Relaxed structures from a DFT study of the reaction Si-N + NH3 → Si-NH2 + H-N of one molecule with one Si-N bond in silicon-rich hydrogenated amorphous silicon nitride (SiN:H) with 13% H (modelled as Si52N56H16)

They can include metastable forms, forms that only their symmetry keeps from distorting, and reference structures, such as a clean host or a free molecule. Many lattices were held, and may come from another functional. Learned potentials proposed many of the starting structures, and made any amorphous part.

A cell of the film with the gas or its products, at a minimum along the reaction's path (19 H, 57 N and 52 Si atoms), relaxed in r2SCAN+rVV10:
128
Lattice="10.9977 -0.0205 -0.093 -0.0211 11.4647 -0.0557 -0.0921 -0.0551 11.6884" pbc="T T T"
N 9.789 7.097 -0.085
Si 0.917 10.892 -0.022
Si 1.998 4.702 0.132
N 7.248 10.705 0.144
Si 5.106 3.709 0.329
N 2.953 8.322 0.273
N 1.297 1.101 0.376
Si 8.863 11.05 0.594
Si 5.787 11.341 0.811
N 8.824 1.37 0.901
Si 7.366 5.61 0.898
Si 7.72 2.737 0.982
Si 8.777 8.109 0.964
Si 4.527 8.527 0.968
H 4.354 2.679 1.095
N 8.601 4.258 1.071
N 5.7 5.087 1.305
Si 1.529 8.212 1.276
N 1.06 9.892 1.38
N 4.797 10.132 1.612
N 2.968 4.771 1.674
N 9.33 9.645 1.675
Si 1.026 1.534 2.018
N 7.939 6.907 1.985
N 0.696 3.275 2.117
Si 10.085 4.084 2.148
Si 4.391 5.725 2.227
N 4.283 7.473 2.366
Si 10.79 10.176 2.441
N 10.772 0.448 2.517
N 6.807 2.608 2.511
Si 9.344 1.326 2.556
Si 6.481 0.945 2.828
N 10.214 5.632 2.882
N 1.553 7.643 2.891
Si 2.13 3.897 2.961
Si 4.138 10.888 3.052
N 9.434 2.902 3.209
N 8.104 0.438 3.28
Si 8.61 6.172 3.421
Si 2.616 1.099 3.621
Si 3.111 8.04 3.61
Si 0.616 6.391 3.744
Si 7.842 3.226 3.785
N 7.472 4.888 3.919
N 4.526 5.369 3.904
H 0.023 9.626 3.866
N 5.364 0.366 4.044
N 1.716 5.123 4.033
N 3.445 9.64 4.027
N 2.997 2.761 4.056
H 6.601 8.053 4.444
Si 5.949 5.014 4.797
Si 3.109 5.627 4.87
N 8.888 7.042 4.9
Si 8.317 0.626 4.957
N 2.183 0.302 5.147
N 2.898 7.27 5.16
H 9.736 0.442 5.278
N 7.834 2.292 5.253
H 9.396 9.411 5.445
N 7.26 10.813 5.425
N 5.47 3.503 5.514
Si 3.755 3.156 5.626
Si 10.456 6.545 5.646
Si 7.321 7.411 5.573
Si 2.978 10.3 5.568
Si 5.744 0.002 5.735
H 10.835 10.612 5.938
H 10.186 5.14 6.078
N 6.365 6.101 6.083
H 0.604 2.146 6.199
N 3.218 4.688 6.231
Si 8.301 9.834 6.315
Si 6.688 2.752 6.445
N 4.451 10.581 6.43
Si 1.743 1.265 6.539
N 1.979 9.358 6.633
Si 2.113 7.655 6.66
N 6.104 1.249 6.933
N 3.196 2.127 6.916
N 7.532 8.439 6.91
N 0.432 7.245 7.047
Si 0.548 10.243 7.236
N 8.68 10.918 7.525
H 7.964 0.156 7.602
N 7.033 3.911 7.711
Si 3.864 5.289 7.695
Si 6.2 5.489 7.711
N 3.157 6.884 7.827
N 1.355 0.205 7.863
Si 4.489 10.453 8.204
H 7.891 3.84 8.256
N 10.568 9.47 8.382
Si 6.862 8.351 8.472
Si 5.539 1.053 8.562
Si 3.627 2.417 8.608
Si 10.858 7.763 8.551
N 5.168 8.87 8.627
H 8.883 1.341 8.734
H 9.624 6.981 8.785
N 3.446 4.098 8.895
N 6.801 6.665 8.951
Si 3.941 7.718 9.116
Si 9.164 10.443 9.094
Si 2.435 11.377 9.135
N 9.066 0.738 9.525
H 6.662 1.169 9.512
N 7.845 9.256 9.588
N 2.661 1.565 9.768
N 0.913 7.555 10.024
H 0.23 2.539 10.118
N 4.472 6.33 10.129
H 8.856 1.224 10.391
Si 3.7 4.816 10.447
Si 2.281 8.627 10.362
N 1.813 10.32 10.359
H 6.601 2.65 10.483
Si 6.109 6.591 10.635
H 10.175 0.245 10.678
H 9.177 6.918 10.73
Si 1.502 2.315 10.873
N 10.095 10.789 11.104
Si 7.218 9.061 11.219
H 4.916 0.442 11.466
N 6.462 2.876 11.461
Si 0.388 6.74 11.516
N 5.74 8.172 11.47

A cell of the film after the reaction (19 H, 57 N and 52 Si atoms), relaxed in r2SCAN+rVV10:
128
Lattice="10.9977 -0.0205 -0.093 -0.0211 11.4647 -0.0557 -0.0921 -0.0551 11.6884" pbc="T T T"
N 9.77 7.191 -0.076
Si 1.988 4.694 0.119
N 7.173 10.703 0.106
N 1.097 1.119 0.28
Si 5.103 3.69 0.31
N 2.928 8.353 0.259
Si 8.776 11.024 0.558
Si 5.741 11.346 0.809
N 8.831 1.311 0.894
Si 7.349 5.59 0.888
Si 7.728 2.704 0.954
N 8.598 4.239 1.044
Si 8.707 8.124 1.016
Si 4.504 8.519 0.956
H 4.347 2.667 1.079
N 5.688 5.068 1.292
Si 1.501 8.239 1.253
N 0.979 9.914 1.311
N 4.781 10.12 1.607
N 2.958 4.761 1.655
N 9.256 9.675 1.731
Si 1 1.531 1.966
N 7.905 6.886 1.993
N 0.682 3.273 2.096
Si 10.071 4.078 2.135
Si 4.38 5.715 2.209
N 4.259 7.462 2.345
Si 10.757 10.189 2.434
N 10.781 0.456 2.544
N 6.814 2.587 2.487
Si 9.337 1.302 2.561
Si 6.483 0.928 2.831
Si 2.116 3.892 2.94
N 10.196 5.628 2.869
N 1.531 7.666 2.867
Si 4.145 10.878 3.05
N 9.422 2.891 3.188
N 8.1 0.433 3.308
Si 8.596 6.166 3.426
Si 2.622 1.095 3.577
Si 3.095 8.039 3.59
Si 0.602 6.399 3.719
Si 7.833 3.218 3.771
H 0.033 9.615 3.839
N 7.466 4.881 3.91
N 4.519 5.367 3.886
N 5.372 0.343 4.049
N 2.984 2.757 4.032
N 1.706 5.13 4.001
N 3.444 9.633 4.015
H 6.592 8.109 4.458
Si 5.944 5.027 4.786
Si 3.098 5.624 4.846
N 8.876 7.066 4.887
Si 8.316 0.638 4.984
N 2.196 0.305 5.114
N 2.886 7.265 5.134
H 9.735 0.473 5.317
N 7.824 2.305 5.25
N 5.46 3.517 5.497
N 7.276 10.838 5.487
Si 3.749 3.158 5.607
Si 10.446 6.55 5.622
Si 7.316 7.453 5.577
H 9.409 9.465 5.583
Si 2.982 10.301 5.553
Si 5.743 0.005 5.747
H 10.848 10.652 5.921
H 10.167 5.142 6.04
N 6.363 6.123 6.065
H 0.615 2.146 6.17
N 3.199 4.688 6.21
Si 6.672 2.765 6.436
Si 8.294 9.886 6.434
N 4.448 10.577 6.43
Si 1.755 1.265 6.508
Si 2.11 7.652 6.635
N 1.974 9.353 6.599
N 6.067 1.274 6.921
N 3.203 2.128 6.901
N 7.523 8.453 6.935
N 0.437 7.226 7.021
Si 0.561 10.245 7.207
N 7.013 3.923 7.7
Si 3.853 5.29 7.673
Si 6.187 5.501 7.692
N 8.625 10.944 7.681
N 1.379 0.202 7.827
H 7.968 0.235 7.783
N 3.151 6.889 7.809
Si 4.496 10.453 8.207
H 7.863 3.84 8.256
N 10.596 9.456 8.341
Si 10.857 7.753 8.514
Si 6.871 8.351 8.5
Si 5.557 1.055 8.562
Si 3.628 2.415 8.598
N 5.163 8.871 8.641
H 9.47 1.401 8.829
H 9.622 6.973 8.755
N 3.436 4.097 8.875
N 6.781 6.653 8.947
Si 3.929 7.719 9.104
Si 2.429 11.383 9.114
Si 9.315 10.489 9.194
H 6.728 1.172 9.466
N 9.52 0.734 9.588
N 7.864 9.212 9.623
N 2.645 1.569 9.758
H 0.267 2.705 10
N 0.887 7.561 10.015
N 4.448 6.326 10.119
Si 2.26 8.634 10.342
N 1.768 10.327 10.319
H 9.839 1.178 10.439
Si 3.688 4.808 10.429
H 6.638 2.687 10.461
Si 6.089 6.576 10.623
H 9.144 7.011 10.747
Si 1.463 2.345 10.817
N 9.962 10.388 11.023
Si 7.176 9.045 11.213
H 10.011 9.376 11.226
N 6.455 2.841 11.446
H 4.852 0.467 11.49
Si 0.363 6.749 11.512
N 5.711 8.144 11.472
Si 0.726 10.849 11.57

A cell of the film with the gas or its products, at a minimum along the reaction's path (19 H, 57 N and 52 Si atoms), relaxed in r2SCAN+rVV10:
128
Lattice="11.2671 -0.0066 -0.0688 -0.0067 11.2445 -0.048 -0.0685 -0.0476 11.0235" pbc="T T T"
H 9.743 10.324 0.007
Si 9.087 6.711 0.127
H 11.197 4.321 0.203
H 5.323 8.718 0.256
N 8.855 10.31 0.509
Si 1.939 0.153 0.56
H 0.47 0.355 0.603
H 9.568 1.439 0.571
N 2.718 1.662 0.605
N 4.773 5.914 0.585
Si 2.26 7.439 0.621
Si 3.416 4.798 0.747
N 7.648 5.984 0.719
Si 0.082 8.447 0.769
Si 8.209 0.963 0.923
H 8.941 9.591 1.226
N 7.464 2.6 1.358
N 2.168 5.847 1.371
N 9.979 7.559 1.436
N 4.984 0.771 1.514
N 3.497 8.21 1.713
N 4.001 3.617 1.927
Si 4.681 6.992 1.948
Si 3.718 1.901 2.013
N 2.247 10.561 1.992
H 11.239 3.849 2.066
Si 0.605 9.992 2.34
N 7.671 0.27 2.42
Si 7.21 5.975 2.383
N 6.243 7.425 2.397
N 10.486 10.976 2.495
Si 6.009 0.323 2.79
Si 3.506 9.576 2.807
H 10.772 0.67 2.855
N 6.479 4.535 3.022
Si 7.252 2.937 3.054
Si 2.384 5.923 3.09
N 5.328 10.001 3.143
Si 9.367 7.679 3.184
Si 8.927 10.752 3.202
Si 4.786 4.456 3.287
N 4.099 6.027 3.276
N 8.555 6.175 3.346
N 8.311 9.104 3.302
Si 6.543 8.734 3.452
H 0.795 9.119 3.493
Si 0.333 3.854 3.56
N 3.245 1.529 3.727
N 6.029 1.804 3.758
N 1.926 4.43 3.785
H 1.183 11.191 3.988
N 8.71 3.182 4.116
N 1.591 7.079 4.052
N 0.148 2.269 4.226
Si 1.622 1.272 4.437
N 10.722 5.021 4.386
Si 9.005 4.908 4.452
N 10.321 7.718 4.641
N 9.197 0.423 4.675
Si 4.67 2.057 4.766
N 4.415 3.764 4.828
Si 2.255 8.551 4.798
Si 0.215 6.479 4.938
Si 9.827 1.984 4.978
H 5.67 7.259 4.985
N 6.284 8.073 4.988
Si 2.792 4.262 5.288
N 0.979 9.46 5.745
H 8.42 5.249 5.768
Si 10.522 8.877 5.926
Si 8.909 10.561 5.907
N 1.736 1.109 6.138
N 3.261 7.827 6.106
N 7.138 10.477 6.07
H 7.539 1.758 6.251
N 4.993 1.361 6.357
Si 6.319 8.985 6.423
N 0.82 6.456 6.537
Si 2.583 6.269 6.576
H 10.291 4.521 6.73
Si 1.576 10.758 6.749
Si 6.609 0.761 6.818
N 10.155 1.963 6.817
Si 2.064 2.703 6.788
H 7.892 7.36 6.932
Si 4.07 8.899 7.212
N 7.306 8.021 7.445
N 3.11 10.337 7.448
Si 10.105 0.29 7.573
Si 4.141 2.304 7.559
N 10.263 8.182 7.586
Si 10.619 3.435 7.65
H 7.42 3.455 7.901
N 1.088 3.443 8.025
N 0.389 10.863 8.022
H 5.007 3.378 8.093
Si 0.308 7.094 8.052
N 2.862 5.897 8.274
H 5.687 5.896 8.602
N 1.498 8.204 8.613
N 4.203 8.251 8.832
N 9.055 10.697 8.77
N 3.272 1.501 8.871
Si 7.739 0.621 9.008
Si 1.779 4.733 8.993
Si 9.561 8.972 9.028
Si 3.36 11.052 8.993
Si 8.143 2.947 9.111
N 9.724 3.707 9.118
Si 7.053 7.71 9.083
Si 0.906 9.687 9.24
N 0.351 5.765 9.259
N 6.405 6.125 9.291
Si 2.833 7.359 9.308
N 4.847 10.728 9.757
N 8.572 7.822 9.882
Si 5.341 9.06 9.861
N 2.153 10.478 10.092
Si 10.381 4.972 10.156
N 10.884 9.138 10.164
Si 3.407 2.446 10.295
N 2.768 4.045 10.288
N 5.127 2.349 10.481
N 7.093 0.496 10.615
Si 6.199 5.413 10.827
Si 5.44 0.699 10.885
Si 6.615 3.196 10.936
H 8.079 9.882 10.91

A cell of the film with the gas or its products, at a minimum along the reaction's path (19 H, 57 N and 52 Si atoms), relaxed in r2SCAN+rVV10:
128
Lattice="11.2671 -0.0066 -0.0688 -0.0067 11.2445 -0.048 -0.0685 -0.0476 11.0235" pbc="T T T"
H 4.888 8.309 0.037
Si 9.126 6.736 0.117
H 11.226 4.32 0.194
H 7.752 9.814 0.194
N 6.872 9.36 0.416
Si 2.002 0.164 0.55
H 0.541 0.387 0.577
H 9.638 1.297 0.616
N 2.801 1.662 0.6
N 4.812 5.916 0.607
Si 2.287 7.453 0.606
Si 3.455 4.802 0.745
N 7.658 6.049 0.721
H 7.054 8.42 0.771
Si 0.1 8.479 0.764
Si 8.208 1.244 0.952
H 6.463 9.844 1.213
N 7.525 2.762 1.387
N 2.206 5.852 1.364
N 10.003 7.591 1.429
N 5.084 0.803 1.515
N 3.501 8.211 1.762
N 4.055 3.622 1.927
Si 3.785 1.905 2.008
Si 4.695 7.001 1.966
N 2.298 10.582 1.992
H 0.005 3.889 2.135
N 7.762 0.261 2.291
Si 0.662 9.991 2.327
Si 7.238 6.003 2.396
N 6.255 7.436 2.431
N 10.507 10.95 2.35
H 10.754 0.683 2.607
Si 6.098 0.35 2.791
Si 3.534 9.594 2.825
Si 7.294 3.017 3.114
N 6.506 4.581 3.068
Si 2.41 5.943 3.085
N 5.407 10.028 3.143
Si 8.99 10.737 3.117
Si 9.408 7.705 3.169
Si 4.809 4.473 3.294
N 4.121 6.035 3.289
N 8.599 6.195 3.338
N 8.339 9.12 3.297
Si 6.587 8.74 3.491
H 0.822 9.19 3.534
Si 0.376 3.877 3.559
N 3.31 1.522 3.719
N 6.126 1.813 3.768
N 1.969 4.443 3.783
N 1.617 7.104 4.041
H 1.192 11.213 3.964
N 8.759 3.213 4.127
N 0.194 2.288 4.209
Si 1.664 1.28 4.422
N 10.77 5.046 4.387
Si 9.059 4.944 4.46
N 9.256 0.415 4.609
N 10.352 7.741 4.641
Si 4.729 2.056 4.763
N 4.457 3.76 4.826
Si 2.285 8.57 4.803
Si 0.251 6.509 4.941
Si 9.882 1.98 4.955
H 5.696 7.27 5.005
N 6.325 8.072 5.004
Si 2.833 4.275 5.29
H 8.471 5.283 5.774
N 1.021 9.479 5.757
Si 10.561 8.894 5.941
Si 8.961 10.575 5.869
N 1.776 1.119 6.124
N 3.3 7.842 6.081
N 7.195 10.488 6.066
N 5.056 1.363 6.347
H 7.604 1.76 6.259
Si 6.368 8.998 6.431
N 0.854 6.491 6.541
Si 2.619 6.292 6.574
H 10.353 4.533 6.714
Si 6.667 0.766 6.825
N 10.2 1.973 6.795
Si 2.115 2.706 6.786
Si 1.63 10.773 6.763
H 7.97 7.388 6.888
Si 4.122 8.914 7.187
N 7.357 8.008 7.419
N 3.173 10.357 7.439
Si 10.154 0.3 7.555
Si 4.189 2.283 7.557
Si 10.672 3.445 7.635
N 10.299 8.223 7.61
H 7.449 3.485 7.88
N 1.139 3.447 8.024
N 0.438 10.895 8.032
H 5.046 3.371 8.081
Si 0.341 7.124 8.066
N 2.897 5.92 8.268
H 5.829 5.76 8.531
N 1.517 8.229 8.647
N 4.253 8.282 8.769
N 9.094 10.731 8.764
N 3.37 1.465 8.882
Si 7.819 0.661 9.022
Si 1.829 4.749 8.988
Si 7.082 7.663 9.041
Si 3.461 11.003 9.014
Si 8.184 2.988 9.085
N 9.767 3.729 9.098
Si 9.586 9.024 9.075
N 6.502 6.044 9.244
N 0.394 5.773 9.258
Si 2.901 7.404 9.287
Si 0.929 9.719 9.266
N 4.947 10.674 9.812
N 8.607 7.831 9.87
Si 5.44 8.97 9.952
Si 10.422 4.987 10.148
N 2.219 10.473 10.096
N 10.887 9.226 10.209
Si 3.482 2.44 10.285
N 2.834 4.042 10.276
N 5.212 2.341 10.473
N 7.236 0.552 10.663
Si 6.223 5.452 10.817
Si 5.54 0.688 10.88
Si 6.642 3.26 10.908

A cell of the film after the reaction (19 H, 57 N and 52 Si atoms), relaxed in r2SCAN+rVV10:
128
Lattice="11.2671 -0.0066 -0.0688 -0.0067 11.2445 -0.048 -0.0685 -0.0476 11.0235" pbc="T T T"
Si 9.05 6.749 0.096
H 11.053 4.286 0.18
H 5.306 8.695 0.242
N 4.743 5.893 0.547
Si 1.966 0.123 0.552
H 0.52 0.363 0.618
N 2.711 1.648 0.565
Si 2.214 7.39 0.574
Si 0.035 8.453 0.649
Si 3.394 4.771 0.708
N 7.621 5.991 0.692
Si 8.285 1.227 0.76
H 10.251 0.005 0.934
N 2.133 5.803 1.345
N 7.487 2.638 1.372
N 9.964 7.597 1.373
H 7.357 10.392 1.435
N 4.954 0.741 1.468
N 9.72 0.539 1.637
N 3.452 8.158 1.682
N 4.014 3.592 1.878
Si 4.646 6.956 1.916
H 10.398 1.238 1.972
Si 3.705 1.883 1.966
H 11.224 3.853 2.02
N 2.307 10.539 1.975
N 7.492 11.198 2.061
Si 0.777 9.728 2.303
Si 7.214 5.991 2.362
N 6.196 7.398 2.377
Si 5.918 0.244 2.749
Si 3.502 9.503 2.806
N 6.471 4.54 3.005
Si 9.015 10.689 2.973
Si 7.24 2.965 3.068
Si 2.359 5.867 3.068
Si 9.391 7.774 3.148
H 1.296 8.596 3.052
N 5.255 9.943 3.139
N 10.613 9.943 3.125
Si 4.775 4.439 3.25
N 4.071 5.993 3.247
N 8.583 6.206 3.284
N 8.212 9.092 3.273
Si 0.33 3.826 3.513
Si 6.5 8.686 3.453
N 3.261 1.502 3.676
N 6.085 1.722 3.71
N 1.935 4.353 3.733
H 1.208 11.184 3.891
N 0.133 2.229 4.133
N 8.701 3.197 4.063
N 1.598 6.965 4.119
H 10.912 10.012 4.1
Si 1.616 1.252 4.369
Si 9.009 4.939 4.395
N 10.727 4.974 4.361
N 9.114 0.432 4.456
Si 4.688 2.01 4.712
N 10.262 7.629 4.689
N 4.425 3.717 4.78
Si 2.258 8.478 4.79
Si 9.804 1.961 4.861
Si 0.178 6.431 4.962
H 5.592 7.226 4.99
N 6.229 8.021 4.982
Si 2.788 4.21 5.25
H 8.408 5.25 5.71
N 0.954 9.427 5.661
Si 8.864 10.561 5.733
Si 10.464 8.815 5.935
N 7.105 10.453 5.985
N 1.718 1.077 6.072
N 3.236 7.78 6.117
H 7.528 1.718 6.242
N 4.981 1.33 6.307
Si 6.296 8.964 6.394
Si 2.543 6.223 6.563
N 0.782 6.428 6.559
N 10.121 1.952 6.712
Si 2.036 2.665 6.743
H 10.281 4.516 6.665
Si 1.556 10.725 6.685
Si 6.585 0.714 6.781
H 7.898 7.377 6.924
Si 4.047 8.868 7.199
Si 10.063 0.278 7.44
N 7.29 8.025 7.427
N 3.079 10.306 7.417
Si 4.123 2.276 7.506
Si 10.581 3.421 7.577
N 10.212 8.182 7.606
H 7.337 3.489 7.91
N 0.348 10.849 7.932
N 1.055 3.41 7.978
H 4.982 3.358 8.038
Si 0.257 7.079 8.063
N 2.823 5.87 8.259
H 5.729 5.87 8.548
N 1.428 8.194 8.643
N 9.023 10.731 8.657
N 3.285 1.475 8.832
N 4.154 8.232 8.822
Si 7.701 0.599 8.967
N 9.668 3.703 9.032
Si 1.746 4.694 8.965
Si 9.495 9.048 9.037
Si 3.345 11.026 8.962
Si 8.097 2.918 9.073
Si 7.027 7.726 9.065
Si 0.847 9.718 9.202
N 0.321 5.727 9.252
N 6.411 6.122 9.264
Si 2.787 7.332 9.287
N 4.833 10.697 9.737
Si 5.307 9.025 9.841
N 8.515 7.906 9.904
Si 10.303 4.96 10.102
N 2.115 10.489 10.051
N 2.767 4.005 10.249
N 10.8 9.284 10.157
Si 3.426 2.41 10.257
N 5.164 2.287 10.444
N 7.169 0.342 10.63
H 9.157 1.787 10.757
Si 6.178 5.427 10.801
Si 5.485 0.635 10.861
Si 6.591 3.211 10.898

A cell of the film after the gas was taken out (16 H, 56 N and 52 Si atoms), relaxed in r2SCAN+rVV10:
124
Lattice="11.2671 -0.0066 -0.0688 -0.0067 11.2445 -0.048 -0.0685 -0.0476 11.0235" pbc="T T T"
Si 9.069 6.757 0.144
H 11.137 4.34 0.223
H 5.299 8.707 0.259
Si 1.953 0.16 0.559
H 0.494 0.386 0.599
H 9.564 1.2 0.569
N 2.752 1.658 0.597
N 4.767 5.919 0.592
Si 2.235 7.434 0.625
Si 3.415 4.796 0.746
N 7.644 5.987 0.733
Si 0.059 8.467 0.789
Si 8.14 1.139 0.926
N 7.476 2.683 1.363
N 2.163 5.836 1.374
N 5.015 0.77 1.502
N 9.975 7.568 1.456
N 3.48 8.202 1.726
N 4.019 3.61 1.919
Si 3.74 1.891 2.006
Si 4.67 6.992 1.958
N 2.26 10.565 1.992
H 11.235 3.867 2.07
N 7.702 0.188 2.279
Si 0.624 9.98 2.345
Si 7.207 5.98 2.396
N 6.231 7.416 2.412
N 10.463 10.929 2.353
H 10.699 0.667 2.597
Si 6.042 0.287 2.756
Si 3.507 9.573 2.813
N 6.472 4.543 3.044
Si 7.25 2.968 3.089
Si 2.375 5.922 3.094
N 5.339 9.992 3.138
Si 8.942 10.702 3.112
Si 9.364 7.682 3.188
Si 4.777 4.456 3.288
N 4.09 6.022 3.284
N 8.302 9.091 3.318
N 8.556 6.172 3.356
Si 6.546 8.722 3.462
Si 0.338 3.856 3.563
H 0.788 9.178 3.552
N 3.264 1.507 3.715
N 6.077 1.767 3.743
N 1.933 4.422 3.784
H 1.153 11.19 3.968
N 8.717 3.181 4.11
N 1.582 7.078 4.058
N 0.154 2.265 4.208
Si 1.623 1.261 4.422
N 10.729 5.018 4.398
Si 9.014 4.909 4.46
N 9.209 0.39 4.603
N 10.309 7.715 4.66
Si 4.694 2.03 4.751
N 4.421 3.739 4.819
Si 2.245 8.549 4.81
Si 9.836 1.956 4.945
Si 0.208 6.485 4.953
H 5.652 7.263 5
N 6.276 8.069 4.999
Si 2.796 4.25 5.289
H 8.421 5.231 5.776
N 0.972 9.451 5.765
Si 8.911 10.556 5.866
Si 10.508 8.869 5.958
N 1.735 1.098 6.125
N 3.254 7.822 6.113
N 7.143 10.476 6.064
N 5.013 1.355 6.349
H 7.562 1.747 6.27
Si 6.322 8.985 6.43
Si 2.569 6.269 6.587
N 0.805 6.473 6.556
H 10.294 4.524 6.733
Si 6.623 0.751 6.83
N 10.151 1.959 6.794
Si 2.061 2.69 6.781
Si 1.575 10.751 6.757
H 7.931 7.396 6.961
Si 4.069 8.893 7.217
N 3.115 10.336 7.446
Si 10.108 0.288 7.549
Si 4.146 2.298 7.543
N 7.307 8.033 7.459
Si 10.617 3.43 7.644
N 10.241 8.211 7.643
H 7.392 3.451 7.916
N 1.088 3.433 8.022
N 0.39 10.877 8.029
H 5 3.384 8.074
Si 0.285 7.111 8.078
N 2.848 5.901 8.282
H 5.736 5.911 8.59
N 1.469 8.214 8.656
N 4.185 8.25 8.838
N 9.066 10.738 8.765
N 3.297 1.497 8.865
Si 7.755 0.615 9.039
Si 1.775 4.727 8.995
Si 3.369 11.046 8.991
Si 8.138 2.947 9.111
N 9.717 3.706 9.114
Si 7.056 7.749 9.101
Si 9.545 9.049 9.119
N 0.345 5.756 9.265
N 6.43 6.149 9.299
Si 2.816 7.362 9.321
Si 0.883 9.71 9.271
N 4.864 10.721 9.749
N 8.541 7.906 9.95
Si 5.332 9.046 9.865
N 2.163 10.486 10.092
Si 10.353 4.993 10.154
N 10.859 9.224 10.233
Si 3.44 2.437 10.287
N 2.788 4.035 10.283
N 5.175 2.319 10.462
N 7.157 0.39 10.668
Si 6.193 5.453 10.831
Si 5.482 0.662 10.879
Si 6.599 3.244 10.909

A cell of the film with the gas or its products, at a minimum along the reaction's path (19 H, 57 N and 52 Si atoms), relaxed in r2SCAN+rVV10:
128
Lattice="10.9977 -0.0205 -0.093 -0.0211 11.4647 -0.0557 -0.0921 -0.0551 11.6884" pbc="T T T"
N 9.834 7.227 -0.082
N 7.198 10.791 -0.03
Si 1.999 4.738 0.098
N 1.144 1.171 0.269
Si 5.127 3.751 0.316
N 2.978 8.485 0.266
Si 8.825 11.167 0.372
Si 5.827 11.413 0.819
N 8.818 1.388 0.932
Si 7.405 5.672 0.909
Si 7.746 2.782 1.005
Si 8.786 8.214 0.976
Si 4.55 8.597 0.96
H 4.38 2.726 1.094
N 8.628 4.308 1.087
Si 1.533 8.347 1.215
N 0.929 9.986 1.199
N 5.739 5.125 1.294
N 3 4.812 1.626
N 9.266 9.832 1.58
N 4.867 10.184 1.612
Si 1.056 1.58 1.945
N 7.98 6.983 2.004
N 0.727 3.327 2.096
Si 10.117 4.132 2.156
Si 4.421 5.775 2.189
N 4.31 7.522 2.328
Si 10.746 10.279 2.341
N 10.836 0.532 2.544
Si 9.382 1.353 2.582
N 6.861 2.624 2.553
N 1.593 7.774 2.827
Si 6.593 0.942 2.872
Si 2.161 3.954 2.923
N 10.261 5.699 2.86
Si 4.224 10.935 3.055
N 9.471 2.948 3.218
N 8.196 0.484 3.413
Si 8.663 6.242 3.428
Si 2.678 1.149 3.569
Si 0.688 6.496 3.646
Si 3.154 8.104 3.563
H -0.034 9.631 3.724
Si 7.885 3.282 3.812
N 7.534 4.954 3.917
N 4.575 5.436 3.861
N 3.007 2.82 4.029
N 1.775 5.219 3.964
N 3.489 9.696 3.994
N 5.488 0.301 4.069
H 6.68 8.257 4.508
Si 5.993 5.1 4.771
Si 3.164 5.69 4.826
N 8.956 7.132 4.915
N 2.254 0.348 5.112
Si 8.408 0.752 5.082
N 2.96 7.332 5.107
N 7.877 2.409 5.324
N 5.487 3.571 5.433
H 9.818 0.607 5.456
Si 10.583 6.629 5.53
Si 3.029 10.335 5.543
Si 3.77 3.231 5.596
Si 7.389 7.552 5.602
H 10.434 5.155 5.739
N 7.408 10.965 5.683
Si 5.799 -0.008 5.767
H 9.498 9.565 5.782
H 10.905 10.682 5.938
N 6.423 6.193 6.05
H 0.632 2.167 6.15
N 3.265 4.772 6.203
Si 6.606 2.773 6.425
N 4.501 10.546 6.43
Si 1.783 1.306 6.496
Si 2.212 7.681 6.623
N 2.014 9.378 6.587
Si 8.403 10.009 6.635
H 8.877 4.937 6.737
N 5.983 1.3 6.878
N 3.208 2.203 6.892
N 0.549 7.17 7.009
N 7.602 8.525 7.006
Si 0.62 10.262 7.214
N 8.547 5.471 7.544
H 8.931 6.412 7.496
Si 4.004 5.361 7.654
Si 6.395 5.509 7.696
N 1.406 0.237 7.822
N 6.755 3.755 7.832
N 3.258 6.957 7.798
N 8.83 11.039 7.974
H 8.149 0.295 8.191
Si 4.54 10.489 8.214
N 10.673 9.352 8.316
H 8.972 5.058 8.376
Si 5.55 1.113 8.535
H 7.499 3.505 8.483
Si 6.88 8.341 8.535
Si 3.637 2.49 8.587
Si 0.044 7.697 8.611
N 5.224 8.929 8.689
N 3.503 4.172 8.852
H 9.812 6.969 8.892
N 6.777 6.689 9.023
Si 3.983 7.767 9.128
Si 2.484 -0.019 9.164
Si 9.38 10.086 9.289
H 6.759 1.248 9.406
N 2.65 1.642 9.738
N 7.947 9.095 9.666
H 0.207 2.643 9.972
N 1.03 7.558 10.022
N 4.454 6.388 10.176
Si 2.327 8.722 10.344
N 1.754 10.383 10.267
Si 3.709 4.855 10.419
H 6.58 2.523 10.545
Si 6.1 6.62 10.673
H 9.202 7.046 10.747
Si 1.435 2.384 10.794
N 9.929 10.815 10.781
Si 7.207 9.078 11.252
N 6.497 2.921 11.474
Si 0.43 6.794 11.522
N 5.743 8.2 11.489
Si 0.634 10.934 11.457
H 4.897 0.603 11.576
